Relaxed crystal structures

La7Mo7O30 (R-3), relaxed in r2SCAN+U:
{"group": "R-3", "cell": {"a": 17.081, "c": 6.873}, "sites": [["La", "3a", 0, 0, 0], ["La", "18f", 0.0137, 0.2168, 0.3295], ["Mo", "3b", 0, 0, 0.5], ["Mo", "18f", 0.0088, 0.1965, 0.8292], ["O", "18f", 0.0373, 0.9279, 0.3048], ["O", "18f", 0.0421, 0.4224, 0.6622], ["O", "18f", 0.0522, 0.5936, 0.9737], ["O", "18f", 0.0557, 0.8831, 0.9595], ["O", "18f", 0.0952, 0.2391, 0.6397]]}

CaMo2O4 (I41/amd), relaxed in r2SCAN+U:
{"group": "I4_1/amd", "origin": 2, "cell": {"a": 6.393, "c": 9.343}, "sites": [["Ca", "4a", 0, 0.75, 0.125], ["Mo", "8d", 0, 0, 0.5], ["O", "16h", 0, 0.0262, 0.2705]]}
